Relaxed structures: Fm-3m ZrN(100) on P-6m2 NbN(10-10)

4 cells of ZrN(100) on 5 of NbN(10-10), with [01-1] along [1-21-6]; the film is strained by +1.8% and −0.8% in the plane and +0.1% along its normal. The learned potential PET-MAD placed the film on the substrate, for up to three pairs of terminations. DFT then relaxed up to 6 Å on each side of the interface, with the rest of the substrate held and the rest of the film rigid, and the same atoms of each slab alone.

The interface (49 N, 25 Nb and 24 Zr atoms), relaxed in r2SCAN+rVV10:
98
Lattice="-5.7455 2.9481 0 -2.8728 -5.8961 0 0 0 38.4" pbc="T T F"
Nb -5.746 -2.95 6.785
Nb -2.873 -2.95 6.785
Nb -5.746 -0.002 6.785
Nb -2.873 -0.002 6.785
Nb 0 -0.002 6.785
N -4.311 -4.425 7.627
N -7.184 -1.477 7.627
N -4.311 -1.477 7.627
N -1.439 -1.477 7.627
N -4.311 1.471 7.627
Nb -2.874 -4.423 9.311
Nb -5.747 -1.475 9.311
Nb -2.874 -1.475 9.311
Nb -5.747 1.473 9.311
Nb -2.874 1.473 9.311
N -7.185 -2.949 10.172
N -4.312 -2.949 10.172
N -1.439 -2.949 10.172
N -4.312 -0.001 10.172
N -1.439 -0.001 10.172
Nb -5.745 -2.948 11.876
Nb -2.873 -2.948 11.876
Nb -5.745 0 11.876
Nb -2.873 0 11.876
Nb 0 0 11.876
N -4.309 -4.422 12.727
N -7.182 -1.474 12.727
N -4.309 -1.474 12.727
N -1.436 -1.474 12.727
N -4.309 1.474 12.727
Nb -2.875 -4.421 14.432
Nb -5.745 -1.471 14.428
Nb -2.873 -1.474 14.435
Nb -5.746 1.471 14.427
Nb -2.87 1.473 14.432
N -7.182 -2.948 15.261
N -4.304 -2.942 15.295
N -1.446 -2.95 15.284
N -4.299 0.002 15.285
N -1.442 -0.006 15.295
Nb -2.882 -2.967 17.003
Nb -5.751 -2.916 16.965
Nb -5.746 0 16.982
Nb -2.863 0.018 17.004
Nb -5.739 2.916 16.964
N -7.286 -1.489 17.663
N -4.205 1.489 17.666
N -4.307 -4.423 17.794
N -1.416 -1.54 17.757
N -4.331 -1.408 17.757
Zr -2.817 -4.968 19.892
Zr -5.821 -3.868 19.895
Zr -1.384 -2.08 19.955
Zr -4.378 -0.863 19.955
N -3.548 -2.92 20.157
N -6.457 -1.477 20.208
N -2.216 -0.022 20.155
N -5.052 1.484 20.208
N -2.882 -5.148 22.245
N -5.754 -3.69 22.245
N -1.446 -2.194 22.302
N -4.317 -0.748 22.301
Zr -3.59 -2.956 22.361
Zr -6.463 -1.486 22.358
Zr -2.174 0.014 22.361
Zr -5.046 1.493 22.358
Zr -2.882 -5.156 24.645
Zr -5.755 -3.682 24.645
N -3.6 -2.945 24.645
Zr -1.445 -2.208 24.645
N -6.473 -1.471 24.645
Zr -4.318 -0.734 24.645
N -2.164 0.003 24.645
N -5.036 1.477 24.645
N -2.882 -5.156 26.937
N -5.755 -3.682 26.937
Zr -3.6 -2.945 26.937
N -1.445 -2.208 26.937
Zr -6.473 -1.471 26.937
N -4.318 -0.734 26.937
Zr -2.164 0.003 26.937
Zr -5.036 1.477 26.937
Zr -2.883 -5.157 29.21
Zr -5.756 -3.683 29.21
N -3.599 -2.947 29.243
Zr -1.447 -2.209 29.21
N -6.472 -1.473 29.243
Zr -4.32 -0.735 29.21
N -2.163 0.001 29.243
N -5.035 1.475 29.243
Zr -3.6 -2.946 31.391
Zr -6.472 -1.472 31.391
Zr -2.163 0.002 31.391
Zr -5.036 1.476 31.391
N -2.88 -5.157 31.589
N -5.753 -3.683 31.589
N -1.444 -2.209 31.589
N -4.316 -0.735 31.589

The strained slab of Fm-3m ZrN(100) alone (24 N and 24 Zr atoms), relaxed in r2SCAN+rVV10:
48
Lattice="-5.7455 2.9481 0 -2.8728 -5.8961 0 0 0 25.6" pbc="T T F"
N -3.596 -2.946 7.041
N -6.469 -1.471 7.041
N -2.16 0.003 7.041
N -5.033 1.477 7.041
Zr -2.878 -5.157 7.208
Zr -5.751 -3.683 7.208
Zr -1.442 -2.208 7.208
Zr -4.315 -0.734 7.208
N -2.878 -5.156 9.352
N -5.751 -3.682 9.352
Zr -3.596 -2.945 9.402
N -1.442 -2.208 9.352
Zr -6.469 -1.471 9.403
N -4.315 -0.734 9.352
Zr -2.16 0.003 9.402
Zr -5.033 1.477 9.402
Zr -2.878 -5.157 11.655
Zr -5.751 -3.683 11.655
N -3.596 -2.946 11.655
Zr -1.442 -2.208 11.655
N -6.469 -1.471 11.655
Zr -4.314 -0.734 11.655
N -2.16 0.003 11.655
N -5.033 1.477 11.655
N -2.878 -5.157 13.947
N -5.751 -3.683 13.947
Zr -3.596 -2.946 13.947
N -1.442 -2.208 13.947
Zr -6.469 -1.471 13.947
N -4.314 -0.734 13.947
Zr -2.16 0.003 13.947
Zr -5.033 1.477 13.947
Zr -2.879 -5.157 16.22
Zr -5.752 -3.683 16.22
Zr -1.443 -2.209 16.22
Zr -4.316 -0.735 16.22
N -3.595 -2.947 16.253
N -6.468 -1.473 16.253
N -2.159 0.001 16.253
N -5.032 1.475 16.253
Zr -3.596 -2.946 18.401
Zr -6.469 -1.472 18.401
Zr -2.16 0.002 18.401
Zr -5.032 1.476 18.401
N -2.876 -5.157 18.599
N -5.749 -3.683 18.599
N -1.44 -2.209 18.599
N -4.312 -0.735 18.599
